Relaxed crystal structures

ZnV3O(PO4)3 (P21), relaxed in r2SCAN+U:
{"group": "P2_1", "cell": {"a": 7.328, "b": 6.245, "c": 10.702, "beta": 100.54}, "sites": [["Zn", "2a", 0.1127, 0, 0.1366], ["V", "2a", 0.1361, 0.0035, 0.7988], ["V", "2a", 0.2722, 0.5051, 0.4485], ["V", "2a", 0.4994, 0.2559, 0.0004], ["P", "2a", 0.1946, 0.5052, 0.1253], ["P", "2a", 0.2233, 0.5042, 0.7697], ["P", "2a", 0.2756, 0.0045, 0.5202], ["O", "2a", 0.0041, 0.0005, 0.9562], ["O", "2a", 0.0954, 0.6903, 0.7972], ["O", "2a", 0.0972, 0.3173, 0.7982], ["O", "2a", 0.1536, 0.508, 0.2595], ["O", "2a", 0.1576, 0.0048, 0.624], ["O", "2a", 0.2269, 0.2021, 0.4357], ["O", "2a", 0.2266, 0.8081, 0.4349], ["O", "2a", 0.2764, 0.5046, 0.6416], ["O", "2a", 0.2893, 0.7181, 0.1004], ["O", "2a", 0.2931, 0.2944, 0.1027], ["O", "2a", 0.373, 0.0087, 0.9107], ["O", "2a", 0.3976, 0.5054, 0.8772], ["O", "2a", 0.4828, 0.0047, 0.5825]]}

K2SrV4O12 (P4/nbm), relaxed in r2SCAN+U:
{"group": "P4/nbm", "origin": 2, "cell": {"a": 10.898, "c": 5.347}, "sites": [["K", "4e", 0, 0, 0], ["Sr", "2a", 0.25, 0.25, 0], ["V", "8l", 0.5299, 0.25, 0.5], ["O", "8m", 0.1259, 0.8741, 0.3958], ["O", "16n", 0.0552, 0.2044, 0.264]]}

AlV3O9 (C2/c), relaxed in r2SCAN+U:
{"group": "C2/c", "cell": {"a": 13.834, "b": 6.856, "c": 9.837, "beta": 125.85}, "sites": [["Al", "4c", 0.25, 0.25, 0], ["V", "4e", 0, 0.4861, 0.25], ["V", "8f", 0.125, 0.1031, 0.1824], ["O", "4a", 0, 0, 0], ["O", "8f", 0.0734, 0.3337, 0.1941], ["O", "8f", 0.1032, 0.3759, 0.9079], ["O", "8f", 0.1693, 0.0354, 0.8478], ["O", "8f", 0.2336, 0.1296, 0.1589]]}

GaV3O9 (C2/c), relaxed in r2SCAN+U:
{"group": "C2/c", "cell": {"a": 13.936, "b": 6.941, "c": 9.947, "beta": 125.86}, "sites": [["Ga", "4c", 0.25, 0.25, 0], ["V", "4e", 0, 0.4818, 0.25], ["V", "8f", 0.1229, 0.1033, 0.1815], ["O", "4a", 0, 0, 0], ["O", "8f", 0.0733, 0.3318, 0.1951], ["O", "8f", 0.1007, 0.382, 0.9085], ["O", "8f", 0.1644, 0.032, 0.8445], ["O", "8f", 0.2336, 0.1287, 0.164]]}

Y3VO6 (R-3), relaxed in r2SCAN+U:
{"group": "R-3", "cell": {"a": 9.382, "c": 10.703}, "sites": [["Y", "18f", 0.0426, 0.2679, 0.2019], ["V", "3a", 0, 0, 0], ["V", "3b", 0, 0, 0.5], ["O", "18f", 0.0278, 0.1847, 0.8849], ["O", "18f", 0.028, 0.2038, 0.4027]]}

Y3VO6 (Cmc21), relaxed in r2SCAN+U:
{"group": "Cmc2_1", "cell": {"a": 8.844, "b": 11.086, "c": 5.467}, "sites": [["Y", "8b", 0.1936, 0.1054, 0.43], ["Y", "4a", 0, 0.3977, 0.3843], ["V", "4a", 0, 0.1931, -0.0391], ["O", "8b", 0.1581, 0.2643, 0.1462], ["O", "8b", 0.3394, 0.017, 0.1575], ["O", "4a", 0, 0.0402, 0.1271], ["O", "4a", 0, 0.2154, 0.6167]]}
